Relaxed surfaces of Y3CuAl3Si2 (P-62m)

Miller indices refer to the conventional cell with roughly a = 6.9 Å, c = 4.2 Å. A slab's termination, or an adsorbate's site, needn't be the most stable one. Unless it was free, the lattice is the bulk crystal's, which may come from another functional.

A (10-10) slab (9 Al, 3 Cu, 6 Si and 9 Y atoms), relaxed in r2SCAN:
27
Lattice="4.169 0 0 0 6.9099 0 0 0 32.1265" pbc="T T F"
Y 0 4.841 7.696
Si 2.084 6.766 8.102
Al 2.084 2.589 8.718
Y 0 0.634 10.032
Cu 0 3.452 10.129
Al 2.084 5.109 10.1
Al 2.084 2.632 11.486
Si 2.084 0.005 12.082
Y 0 4.882 12.536
Y 0 1.442 13.624
Si 2.084 3.495 14.082
Al 2.084 6.143 14.657
Cu 0 0.043 16.063
Al 2.084 1.668 16.063
Y 0 4.139 16.063
Al 2.084 6.143 17.469
Si 2.084 3.495 18.044
Y 0 1.442 18.502
Y 0 4.882 19.59
Si 2.084 0.005 20.045
Al 2.084 2.632 20.64
Cu 0 3.452 21.998
Al 2.084 5.109 22.026
Y 0 0.634 22.094
Al 2.084 2.589 23.409
Si 2.084 6.766 24.024
Y 0 4.841 24.431

A (11-20) slab (9 Al, 3 Cu, 6 Si and 9 Y atoms), relaxed in r2SCAN with the first 9 atoms held:
27
Lattice="4.169 0 0 0 11.9682 0 0 0 24.6505" pbc="T T F"
Al 2.084 5.984 11.105
Y 0 3.555 11.33
Y 0 8.413 11.33
Y 0 0 12.082
Si 2.084 1.995 12.732
Cu 0 5.984 12.732
Si 2.084 9.974 12.732
Al 2.084 4.575 13.546
Al 2.084 7.393 13.546
Al 2.084 0 7.776
Y 0 2.31 7.916
Y 0 9.658 7.916
Y 0 5.984 8.753
Si 2.084 3.972 9.167
Si 2.084 7.997 9.167
Cu 0 0 9.384
Al 2.084 1.448 10.123
Al 2.084 10.521 10.123
Al 2.084 0 14.462
Y 0 2.445 14.795
Y 0 9.523 14.795
Y 0 5.984 15.754
Si 2.084 3.963 16.071
Si 2.084 8.005 16.071
Cu 0 0 16.315
Al 2.084 1.355 16.823
Al 2.084 10.613 16.823

A (11-21) slab (12 Al, 4 Cu, 8 Si and 12 Y atoms), relaxed in r2SCAN with the first 18 atoms held:
36
Lattice="8.0701 0 0 -0.8045 8.0299 0 0 0 24.6879" pbc="T T F"
Si 6.189 0.894 10.31
Si 0.272 6.247 10.31
Y 6.709 3.794 10.56
Y 3.107 7.054 10.56
Al 3.927 2.24 10.937
Al 1.837 4.131 10.937
Y 0.953 1.053 11.14
Cu 4.307 4.76 11.64
Al 6.081 6.72 11.718
Si 3.231 0.597 12.97
Si 0.272 3.274 12.97
Y 6.065 1.404 13.221
Y 0.793 6.175 13.221
Al 6.081 4.62 13.597
Al 3.991 6.511 13.597
Y 3.107 3.433 13.8
Cu 6.461 7.141 14.3
Al 0.969 1.071 14.378
Si 6.249 3.816 7.618
Si 3.174 6.599 7.618
Y 4.61 1.434 7.883
Y 0.968 4.73 7.883
Al 7.703 1.736 8.305
Al 0.96 7.838 8.305
Y 6.064 6.702 8.391
Al 3.924 4.337 8.9
Cu 2.163 2.391 9.033
Si 5.395 3.016 15.752
Si 2.463 5.668 15.752
Y 3.814 0.511 15.885
Y 0.128 3.846 15.885
Al 6.979 0.913 16.32
Al 0.212 7.035 16.32
Y 5.268 5.822 16.451
Cu 1.368 1.512 16.718
Al 3.064 3.387 16.878

A (21-30) slab (15 Al, 5 Cu, 10 Si and 15 Y atoms), relaxed in r2SCAN with the first 14 atoms held:
45
Lattice="4.169 0 0 0 18.2818 0 0 0 25.855" pbc="T T F"
Al 2.084 5.299 10.977
Y 0 10.408 11.255
Si 2.084 16.976 11.42
Cu 0 13.058 12.174
Y 0 3.426 12.599
Y 0 7.059 12.666
Al 2.084 14.596 12.706
Al 2.084 0.998 12.838
Si 2.084 9.141 12.927
Al 2.084 11.828 13.239
Y 0 16.937 13.517
Si 2.084 5.223 13.681
Cu 0 1.306 14.435
Y 0 9.955 14.861
Cu 0 0.077 8.051
Y 0 8.539 8.138
Y 0 12.377 8.201
Al 2.084 1.504 8.277
Al 2.084 6.236 8.418
Si 2.084 14.329 8.439
Y 0 3.809 8.84
Al 2.084 17.06 8.796
Si 2.084 10.424 9.031
Cu 0 6.46 9.984
Y 0 15.212 10.25
Al 2.084 8.111 10.428
Y 0 0.55 10.583
Si 2.084 2.606 10.635
Al 2.084 12.726 10.556
Y 0 13.58 14.907
Al 2.084 2.939 15.002
Al 2.084 7.607 15.093
Si 2.084 15.659 15.193
Al 2.084 0.048 15.517
Y 0 5.316 15.822
Si 2.084 11.736 15.931
Cu 0 8.039 17.03
Al 2.084 13.952 17.238
Al 2.084 9.474 17.273
Y 0 16.399 17.279
Y 0 1.904 17.363
Si 2.084 3.985 17.354
Al 2.084 6.689 17.601
Y 0 11.731 17.977
Si 2.084 18.254 18.002

A (20-21) slab (30 Al, 10 Cu, 20 Si and 30 Y atoms), relaxed in r2SCAN with the first 28 atoms held:
90
Lattice="10.829 0 0 -4.4091 13.0975 0 0 0 27.4541" pbc="T T F"
Si 2.61 4.524 11.701
Si 0.406 11.073 11.701
Y -0.304 5.023 11.754
Y -2.509 11.572 11.754
Al 7.506 4.244 12.512
Al 5.301 10.792 12.512
Si 2.61 0.879 13.322
Y 4.63 3.038 13.27
Si 0.406 7.428 13.322
Y 2.426 9.587 13.27
Y 10.525 0.583 13.727
Al 7.506 1.668 13.656
Cu 9.63 3.242 13.727
Y 8.32 7.132 13.727
Al 5.301 8.217 13.656
Cu 7.425 9.791 13.727
Al 1.444 3.273 13.798
Al -0.76 9.822 13.798
Si 5.82 5.605 14.132
Si 3.616 12.154 14.132
Y 2.906 6.103 14.184
Y 0.701 12.652 14.184
Al -0.113 5.324 14.942
Al -2.318 11.873 14.942
Y 7.84 4.119 15.701
Y 5.636 10.668 15.701
Si 5.82 1.959 15.753
Si 3.616 8.508 15.753
Al -1.09 8.483 7.841
Y 9.074 0.803 8.418
Y 6.825 7.332 8.367
Si 4.785 5.266 8.459
Si 2.633 11.819 8.458
Y -0.221 11.39 8.771
Al -3.312 12.545 8.814
Al 5.863 0.978 8.913
Y 1.944 4.908 8.853
Al -1.207 6.032 8.88
Al 3.629 7.559 8.914
Cu 0.993 7.63 9.031
Cu 3.273 0.92 9.086
Si -0.668 3.445 9.197
Si -2.84 9.906 9.19
Y 5.135 10.486 9.247
Y 7.294 3.923 9.275
Al 4.235 3.132 9.935
Al 2.085 9.718 9.988
Y 1.399 1.981 10.826
Si 7.984 6.335 10.894
Y -0.821 8.512 10.939
Si 5.833 12.882 10.861
Al 4.328 0.544 11.237
Al 2.106 7.113 11.216
Cu 6.416 2.172 11.308
Al 9.05 2.193 11.337
Y 5.102 6.013 11.312
Cu 4.213 8.73 11.303
Al 6.838 8.723 11.332
Y 2.93 12.57 11.324
Y 2.914 1.626 16.139
Al -0.105 2.754 16.116
Cu 2.004 4.329 16.137
Y 0.722 8.187 16.134
Al -2.289 9.299 16.122
Al 4.66 4.325 16.239
Cu -0.198 10.894 16.163
Al 2.449 10.851 16.217
Y 6.14 7.209 16.512
Si 0.405 0.122 16.593
Y 8.322 0.667 16.633
Si -1.761 6.696 16.56
Al 3.114 6.412 17.46
Al 0.946 12.967 17.524
Y 0.241 5.181 18.177
Y -1.993 11.744 18.208
Si 9.075 3.075 18.259
Si 6.914 9.545 18.266
Cu 5.236 5.404 18.421
Cu 3.063 11.792 18.372
Al 3.159 3.755 18.546
Al 0.981 10.271 18.537
Y 6.106 2.661 18.602
Al 7.944 5.462 18.574
Al 5.694 11.932 18.642
Y 3.936 9.145 18.684
Si 3.609 1.243 19.001
Y 0.717 1.644 19.041
Si 1.422 7.747 18.99
Y -1.434 8.191 19.079
Al 6.376 7.347 19.612

A (21-31) slab (18 Al, 6 Cu, 12 Si and 18 Y atoms), relaxed in r2SCAN with the first 18 atoms held:
54
Lattice="8.0701 0 0 1.3492 10.7447 0 0 0 26.4803" pbc="T T F"
Y 6.709 4.726 11.626
Al 1.837 5.145 11.907
Al 6.081 7.848 12.023
Si 6.189 1.854 12.102
Al 3.927 3.313 12.375
Cu 4.307 5.93 12.433
Y 3.911 0.104 12.807
Si 2.426 10.005 12.764
Y 0.953 2.214 12.866
Y 8.863 7.691 13.614
Al 3.991 8.11 13.895
Al 6.885 0.068 14.011
Si 8.342 4.819 14.09
Al 6.081 6.278 14.363
Cu 6.461 8.894 14.421
Si 3.231 2.225 14.753
Y 6.065 3.069 14.795
Y 3.107 5.178 14.854
Y 3.809 9.567 7.729
Al 6.945 9.851 7.991
Si 3.132 6.754 8.071
Al 1.631 1.787 8.252
Al 9.032 8.123 8.508
Cu 7.946 0.014 8.573
Y 0.951 4.923 8.75
Si 6.157 4.083 8.77
Y 6.025 6.984 8.798
Y 4.572 1.741 9.481
Al 7.618 2.244 9.844
Al 3.922 4.876 9.898
Si 5.413 9.592 10.142
Al 1.836 0.288 10.422
Cu 2.171 3.012 10.477
Si 8.327 7.023 10.756
Y 3.112 7.873 10.838
Y 8.221 9.997 10.949
Y 2.995 10.647 15.574
Al 4.795 0.345 15.876
Al 0.963 3.03 15.965
Si 2.486 7.794 16.055
Cu 7.294 1.102 16.325
Al 8.317 9.249 16.343
Si 5.408 5.212 16.783
Y 8.208 6.077 16.815
Y 5.319 8.129 16.993
Y 3.826 2.862 17.578
Al 7.006 3.32 17.89
Al 3.146 6.007 17.951
Si 3.271 0.064 18.085
Cu 1.406 4.01 18.129
Al 1.05 1.467 18.334
Si 7.727 8.308 18.606
Y 2.384 8.992 18.748
Y 6.112 0.333 18.763
